Computed properties of Zr2Ta3Fe (R-3m)

Zr2Ta3Fe was built from Zr2Nb3Fe (R-3m; itself a constructed crystal) by replacing Nb by Ta.

The geometry is from r2SCAN (VASP, 450 eV cutoff) under symmetry constraints. Single-point runs followed with the hybrid HSE06 (VASP). Values from PBEsol (VASP) and the machine-learned potential MACE-MPA-0 follow a separate relaxation.

Computing times, on virtual CPUs of a shared Intel Xeon server
Method | k-points | One run
r2SCAN (VASP) | 8×8×8 | not given
r2SCAN (GPAW) | 8×8×8 | 3.8 min on 8 CPUs
PBEsol (VASP) | 8×8×8 | not given
TPSS (VASP) | 8×8×8 | not given
HSE06 (VASP) | 6×6×6 | not given
MACE-MPA-0 | n/a | under 1 s on 1 CPU
PBEsol+DMFT (w2dynamics) | 8×8×8 | not given
One run is the wall time to compute the 6-atom cell from scratch, at fixed geometry with those k-points, plus any analysis of its bands, orbitals and charges, which differs between methods. HSE06 (VASP) takes its exact exchange from every second k-point along each axis. DMFT's k-points and times are for primitive cells, which can have fewer atoms, and one run covers its bands and all the iterations of its loop.

The properties listed below are for a state with no moment on Fe. HSE06 tends to make a metal's bands too wide and its moments too large, so a GGA is often nearer to measurement. The density of states is a broadened average over interpolated bands, and can be 20% or more from the value at the Fermi level itself.

The crystal is trigonal (R-3m). Its primitive cell in fractional coordinates:
a, b, c = 5.209, 5.209, 5.209 Å; α, β, γ = 65.39°, 65.39°, 65.39°
Fe 0 0 0
Zr 0.3756 0.3756 0.3756
Zr 0.6244 0.6244 0.6244
Ta 0 0 0.5
Ta 0.5 0 0
Ta 0 0.5 0

At 0 K, MACE-MPA-0 finds no imaginary vibration in a supercell of 48 atoms.

Property | r2SCAN | HSE06 | PBEsol | MACE-MPA-0
Formation energy (eV/atom) | −0.031 | n/a | −0.117 | −0.041
Volume per atom (Å³) | 18.61 | n/a | 18.13 | 18.52
Bulk modulus (GPa) | n/a | n/a | n/a | 142
Density of states within 0.4 eV of E_F (states/eV per atom) | 0.77 | 0.56 | 0.85 | n/a

It has no band gap in r2SCAN, and the states at the Fermi level are mainly Ta d and Zr d. It has none in HSE06 either. Dynamical mean-field theory (PBEsol+DMFT in w2dynamics; U = 6.6 eV and J = 0.82 eV on Fe d) describes the paramagnet at 600 K. Such results depend on U and J. The paramagnet is a Fermi liquid. It has a mass enhancement of 1.0 and no large unscreened d moment.